Relaxed structures: Ni3In7 with Cu on 2 of 6 Ni sites and Bi on 6 of 14 In sites

The cell and atoms relaxed within their starting symmetry. The learned potential PET-MAD chose the sites of any additives.

The crystal (Bi6Cu2In8Ni4), relaxed in r2SCAN:
{"group": "C2", "cell": {"a": 9.835, "b": 12.796, "c": 8.038, "beta": 115.07}, "sites": [["Bi", "4c", 0.0428, 0.0062, 0.3354], ["Bi", "4c", 0.1863, 0.857, 0.0307], ["Bi", "4c", 0.1897, 0.1477, 0.0411], ["Cu", "4c", 0.2175, 0.8251, 0.3899], ["In", "2b", 0, 0.235, 0.5], ["In", "2b", 0, 0.7541, 0.5], ["In", "4c", 0.1208, 0.3651, 0.2303], ["In", "4c", 0.1329, 0.6218, 0.2427], ["In", "4c", 0.1392, 0.503, 0.6445], ["Ni", "4c", 0.1046, 0.4994, 0.9574], ["Ni", "4c", 0.2223, 0.1801, 0.4014]]}
